Relaxed structures: Pmmn Ag3Sn(001) on P63/mmc BN(0001)

3 cells of Ag3Sn(001) on 15 of BN(0001), with [110] along [1-210]; the film is strained by −2.1% and −3.5% in the plane and +3.8% along its normal. The learned potential PET-MAD placed the film on the substrate, for up to three pairs of terminations. DFT then relaxed up to 6 Å on each side of the interface, with the rest of the substrate held and the rest of the film rigid, and the same atoms of each slab alone.

The interface (54 Ag, 90 B, 90 N and 18 Sn atoms), relaxed in r2SCAN+rVV10:
252
Lattice="-3.7534 -6.5011 0 8.758 -6.5011 0 0 0 48" pbc="T T F"
B 5.021 -11.557 6.95
N 2.519 -10.113 6.949
N 5.021 -10.113 6.949
B 1.268 -9.39 6.95
B 3.77 -9.39 6.95
B 6.272 -9.39 6.95
N -1.235 -7.946 6.949
N 1.268 -7.946 6.949
N 3.77 -7.946 6.949
N 6.272 -7.946 6.949
B -2.486 -7.223 6.95
B 0.017 -7.223 6.95
B 2.519 -7.223 6.95
B 5.021 -7.223 6.95
B 7.524 -7.223 6.95
N -2.486 -5.779 6.949
N 0.017 -5.778 6.949
N 2.519 -5.779 6.949
N 5.021 -5.779 6.949
N 7.523 -5.779 6.949
B -1.234 -5.056 6.95
B 1.268 -5.056 6.95
B 3.77 -5.056 6.95
B 6.272 -5.056 6.95
N -1.235 -3.611 6.949
N 1.268 -3.611 6.949
N 3.77 -3.611 6.949
B 0.017 -2.889 6.95
B 2.519 -2.889 6.95
N 0.016 -1.444 6.949
N 4.995 -11.567 10.273
B 2.493 -10.122 10.273
B 4.995 -10.122 10.273
N 1.241 -9.4 10.273
N 3.744 -9.4 10.273
N 6.246 -9.4 10.273
B -1.261 -7.955 10.273
B 1.242 -7.955 10.273
B 3.744 -7.955 10.273
B 6.246 -7.955 10.273
N -2.512 -7.233 10.273
N -0.01 -7.233 10.273
N 2.492 -7.233 10.273
N 4.995 -7.233 10.273
N 7.497 -7.233 10.273
B -2.512 -5.788 10.273
B -0.01 -5.788 10.273
B 2.493 -5.788 10.273
B 4.995 -5.788 10.273
B 7.497 -5.788 10.273
N -1.261 -5.066 10.273
N 1.241 -5.066 10.273
N 3.744 -5.066 10.273
N 6.246 -5.066 10.273
B -1.261 -3.621 10.273
B 1.242 -3.621 10.273
B 3.744 -3.621 10.273
N -0.01 -2.898 10.273
N 2.492 -2.898 10.273
B -0.01 -1.454 10.273
B 5.005 -11.558 13.641
N 2.502 -10.113 13.641
N 5.005 -10.113 13.641
B 1.251 -9.39 13.641
B 3.753 -9.39 13.641
B 6.256 -9.39 13.641
N -1.251 -7.946 13.641
N 1.251 -7.946 13.641
N 3.753 -7.946 13.641
N 6.256 -7.946 13.641
B -2.502 -7.223 13.641
B 0 -7.223 13.641
B 2.502 -7.223 13.641
B 5.005 -7.223 13.641
B 7.507 -7.223 13.641
N -2.502 -5.779 13.641
N 0 -5.779 13.641
N 2.502 -5.779 13.641
N 5.005 -5.779 13.641
N 7.507 -5.779 13.641
B -1.251 -5.056 13.641
B 1.251 -5.056 13.641
B 3.753 -5.056 13.641
B 6.256 -5.056 13.641
N -1.251 -3.612 13.641
N 1.251 -3.612 13.641
N 3.753 -3.612 13.641
B 0 -2.889 13.641
B 2.502 -2.889 13.641
N 0 -1.445 13.641
N 5.005 -11.558 16.877
B 2.502 -10.113 16.877
B 5.005 -10.113 16.877
N 1.251 -9.39 16.877
N 3.753 -9.39 16.877
N 6.256 -9.39 16.877
B -1.251 -7.946 16.877
B 1.251 -7.946 16.877
B 3.753 -7.946 16.877
B 6.256 -7.946 16.877
N -2.502 -7.223 16.877
N 0 -7.223 16.877
N 2.502 -7.223 16.877
N 5.005 -7.223 16.877
N 7.507 -7.223 16.877
B -2.502 -5.779 16.877
B 0 -5.779 16.877
B 2.502 -5.779 16.877
B 5.005 -5.779 16.877
B 7.507 -5.779 16.877
N -1.251 -5.056 16.877
N 1.251 -5.056 16.877
N 3.753 -5.056 16.877
N 6.256 -5.056 16.877
B -1.251 -3.612 16.877
B 1.251 -3.612 16.877
B 3.753 -3.612 16.877
N 0 -2.889 16.877
N 2.502 -2.889 16.877
B 0 -1.445 16.877
B 5.008 -11.556 20.179
N 2.503 -10.112 20.178
N 5.007 -10.111 20.179
B 1.252 -9.389 20.179
B 3.755 -9.39 20.179
B 6.258 -9.389 20.179
N -1.249 -7.945 20.179
N 1.252 -7.944 20.178
N 3.756 -7.946 20.179
N 6.258 -7.944 20.178
B -2.499 -7.222 20.179
B 0.001 -7.222 20.179
B 2.504 -7.224 20.179
B 5.007 -7.222 20.178
B 7.51 -7.221 20.178
N -2.499 -5.777 20.18
N 0.002 -5.777 20.18
N 2.504 -5.779 20.179
N 5.007 -5.777 20.178
N 7.51 -5.777 20.178
B -1.248 -5.054 20.18
B 1.254 -5.056 20.179
B 3.755 -5.056 20.178
B 6.258 -5.055 20.178
N -1.248 -3.609 20.18
N 1.253 -3.611 20.179
N 3.755 -3.611 20.178
B 0.003 -2.886 20.179
B 2.504 -2.889 20.178
N 0.003 -1.442 20.179
N 1.245 -9.387 23.45
N 4.996 -11.554 23.486
B 2.497 -10.11 23.476
B 5 -10.109 23.491
N 3.748 -9.387 23.497
N 6.251 -9.389 23.47
B -1.258 -7.942 23.473
B 1.244 -7.941 23.473
B 3.746 -7.942 23.48
B 6.25 -7.944 23.46
N -2.508 -7.218 23.474
N -0.007 -7.22 23.472
N 2.495 -7.22 23.487
N 4.998 -7.22 23.45
N 7.501 -7.219 23.46
B -2.511 -5.774 23.471
B -0.006 -5.777 23.476
B 2.495 -5.775 23.486
B 4.996 -5.775 23.461
B 7.497 -5.774 23.476
N -1.257 -5.051 23.458
N 1.244 -5.052 23.492
N 3.745 -5.055 23.461
N 6.246 -5.053 23.469
B -1.255 -3.605 23.47
B 1.244 -3.606 23.48
B 3.746 -3.611 23.456
N -0.006 -2.883 23.476
N 2.496 -2.886 23.461
B -0.006 -1.439 23.475
Sn 5.894 -7.472 26.815
Sn -1.196 -5.305 26.826
Sn 4.227 -3.141 26.815
Ag 3.186 -8.558 26.902
Ag 8.605 -6.388 26.91
Ag 1.514 -4.225 26.899
Ag 5.383 -10.174 27.667
Ag -1.709 -8.008 27.663
Ag 0.987 -6.94 27.663
Ag 3.712 -5.841 27.665
Ag 6.407 -4.771 27.662
Ag -0.679 -2.604 27.662
Ag 1.822 -9.097 29.413
Ag 4.549 -8.014 29.415
Ag 7.243 -6.93 29.415
Ag -2.541 -5.847 29.423
Ag 0.156 -4.763 29.418
Ag 2.88 -3.679 29.414
Sn 4.018 -10.721 30.346
Ag 6.731 -9.638 30.276
Ag -0.359 -7.472 30.276
Sn 2.352 -6.389 30.347
Ag 5.062 -5.304 30.275
Sn 0.683 -2.054 30.345
Sn 0.477 -9.637 32.075
Sn 5.898 -7.47 32.075
Sn -1.191 -5.303 32.075
Ag 4.855 -12.888 32.157
Ag 3.187 -8.554 32.157
Ag 1.519 -4.22 32.157
Ag 5.379 -10.176 33.056
Ag -1.711 -8.009 33.056
Ag 0.992 -6.932 33.054
Ag 3.71 -5.842 33.056
Ag 6.414 -4.765 33.054
Ag -0.676 -2.598 33.054
Ag 1.837 -9.093 34.751
Ag 4.54 -8.015 34.751
Ag 7.259 -6.926 34.751
Ag -2.55 -5.848 34.751
Ag 0.169 -4.759 34.751
Ag 2.872 -3.681 34.751
Ag 6.731 -9.638 35.647
Ag -0.359 -7.471 35.647
Ag 5.062 -5.304 35.647
Sn 4.021 -10.723 35.733
Sn 2.353 -6.389 35.733
Sn 0.685 -2.055 35.733
Sn 0.478 -9.636 37.403
Sn 5.899 -7.468 37.403
Sn -1.19 -5.301 37.403
Ag 4.857 -12.886 37.523
Ag 3.189 -8.552 37.523
Ag 1.52 -4.218 37.523
Ag 2.679 -11.255 38.392
Ag 5.36 -10.185 38.392
Ag 1.011 -6.921 38.392
Ag 3.692 -5.851 38.392
Ag -0.657 -2.587 38.392
Ag 2.024 -1.517 38.392
Ag 1.858 -9.084 40.123
Ag 4.525 -8.013 40.124
Ag 7.28 -6.917 40.123
Ag -2.565 -5.846 40.124
Ag 0.19 -4.75 40.123
Ag 2.857 -3.679 40.124
Ag 6.736 -9.633 40.874
Ag -0.354 -7.466 40.874
Ag 5.067 -5.299 40.874
Sn 4.021 -10.712 41.101
Sn 2.353 -6.378 41.101
Sn 0.684 -2.044 41.101

The strained slab of Pmmn Ag3Sn(001) alone (54 Ag and 18 Sn atoms), relaxed in r2SCAN+rVV10:
72
Lattice="-3.7534 -6.5011 0 8.758 -6.5011 0 0 0 28" pbc="T T F"
Sn 0.477 -9.631 6.79
Sn 5.899 -7.464 6.791
Sn -1.191 -5.297 6.792
Ag 4.855 -12.881 7.045
Ag 3.187 -8.547 7.045
Ag 1.519 -4.214 7.044
Ag 5.4 -10.16 7.788
Ag -1.69 -7.994 7.788
Ag 0.975 -6.935 7.789
Ag 3.732 -5.826 7.789
Ag 6.397 -4.767 7.789
Ag -0.693 -2.6 7.788
Ag 1.814 -9.095 9.504
Ag 4.562 -8.002 9.503
Ag 7.236 -6.927 9.503
Ag -2.527 -5.835 9.503
Ag 0.146 -4.76 9.503
Ag 2.894 -3.668 9.502
Sn 4.022 -10.716 10.448
Ag 6.733 -9.633 10.395
Ag -0.357 -7.466 10.395
Sn 2.354 -6.382 10.448
Ag 5.065 -5.298 10.396
Sn 0.686 -2.048 10.448
Sn 0.477 -9.635 12.172
Sn 5.899 -7.468 12.172
Sn -1.191 -5.301 12.172
Ag 4.855 -12.885 12.254
Ag 3.187 -8.551 12.254
Ag 1.519 -4.217 12.254
Ag 5.379 -10.174 13.152
Ag -1.711 -8.007 13.152
Ag 0.993 -6.929 13.151
Ag 3.711 -5.839 13.152
Ag 6.414 -4.762 13.151
Ag -0.676 -2.595 13.151
Ag 1.837 -9.09 14.847
Ag 4.54 -8.013 14.848
Ag 7.259 -6.923 14.847
Ag -2.55 -5.846 14.848
Ag 0.169 -4.756 14.847
Ag 2.872 -3.678 14.848
Ag 6.731 -9.636 15.744
Ag -0.359 -7.468 15.744
Ag 5.063 -5.301 15.744
Sn 4.022 -10.72 15.83
Sn 2.353 -6.386 15.83
Sn 0.685 -2.052 15.83
Sn 0.478 -9.633 17.5
Sn 5.9 -7.466 17.5
Sn -1.19 -5.299 17.5
Ag 4.857 -12.883 17.619
Ag 3.189 -8.549 17.619
Ag 1.521 -4.215 17.619
Ag 2.679 -11.252 18.489
Ag 5.361 -10.182 18.489
Ag 1.011 -6.918 18.489
Ag 3.693 -5.848 18.489
Ag -0.657 -2.584 18.489
Ag 2.024 -1.514 18.489
Ag 1.859 -9.081 20.219
Ag 4.525 -8.01 20.221
Ag 7.28 -6.914 20.219
Ag -2.565 -5.843 20.221
Ag 0.19 -4.747 20.219
Ag 2.857 -3.676 20.221
Ag 6.736 -9.631 20.971
Ag -0.354 -7.464 20.971
Ag 5.068 -5.297 20.971
Sn 4.021 -10.709 21.198
Sn 2.353 -6.375 21.198
Sn 0.685 -2.041 21.198
